Relaxed crystal structures

Li6Mn4As5 (C2), relaxed in r2SCAN:
{"group": "C2", "cell": {"a": 13.402, "b": 5.992, "c": 9.559, "beta": 135.06}, "sites": [["Mn", "2a", 0, 0, 0], ["Mn", "4c", 0.1983, 0.0088, 0.7998], ["Li", "4c", 0.3992, 0.0113, 0.5968], ["Mn", "2a", 0, 0.5023, 0], ["Li", "4c", 0.1919, 0.5097, 0.7883], ["Li", "4c", 0.3937, 0.5067, 0.5956], ["As", "2b", 0, 0.7774, 0.5], ["As", "4c", 0.1959, 0.7515, 0.2869], ["As", "4c", 0.3969, 0.7536, 0.0913]]}

Li4Mn2As3 (C222), relaxed in r2SCAN:
{"group": "C222", "cell": {"a": 17.912, "b": 6.051, "c": 5.977}, "sites": [["Mn", "2a", 0, 0, 0], ["Mn", "2d", 0, 0, 0.5], ["Mn", "4f", 0.1665, 0, 0.5], ["Li", "2b", 0, 0.5, 0], ["Li", "2c", 0.5, 0, 0.5], ["Li", "4e", 0.1705, 0, 0], ["Li", "4e", 0.3344, 0, 0], ["Li", "4f", 0.3372, 0, 0.5], ["As", "8l", 0.0827, 0.2335, 0.2493], ["As", "4k", 0.25, 0.25, 0.7282]]}

Li7Mn5As6 (C222), relaxed in r2SCAN:
{"group": "C222", "cell": {"a": 18.076, "b": 6.01, "c": 6.019}, "sites": [["Mn", "2a", 0, 0, 0], ["Mn", "2d", 0, 0, 0.5], ["Mn", "4f", 0.168, 0, 0.5], ["Li", "2b", 0, 0.5, 0], ["Mn", "2c", 0.5, 0, 0.5], ["Li", "4e", 0.1708, 0, 0], ["Li", "4e", 0.3325, 0, 0], ["Li", "4f", 0.3328, 0, 0.5], ["As", "8l", 0.0806, 0.2424, 0.2558], ["As", "4k", 0.25, 0.25, 0.739]]}

Li3Mn4As4 (P-42m), relaxed in r2SCAN:
{"group": "P-42m", "cell": {"a": 5.968, "c": 5.948}, "sites": [["Mn", "1a", 0, 0, 0], ["Mn", "1c", 0, 0, 0.5], ["Mn", "2e", 0.5, 0, 0], ["Li", "2f", 0.5, 0, 0.5], ["Li", "1b", 0.5, 0.5, 0.5], ["As", "4n", 0.2427, 0.2427, 0.245]]}

Li7Mn5As6 (C222), relaxed in PBE:
{"group": "C222", "cell": {"a": 17.899, "b": 5.959, "c": 5.948}, "sites": [["Mn", "2a", 0, 0, 0], ["Mn", "2d", 0, 0, 0.5], ["Mn", "4f", 0.1681, 0, 0.5], ["Li", "2b", 0, 0.5, 0], ["Mn", "2c", 0.5, 0, 0.5], ["Li", "4e", 0.1708, 0, 0], ["Li", "4e", 0.3323, 0, 0], ["Li", "4f", 0.333, 0, 0.5], ["As", "8l", 0.0789, 0.2377, 0.2598], ["As", "4k", 0.25, 0.25, 0.7356]]}
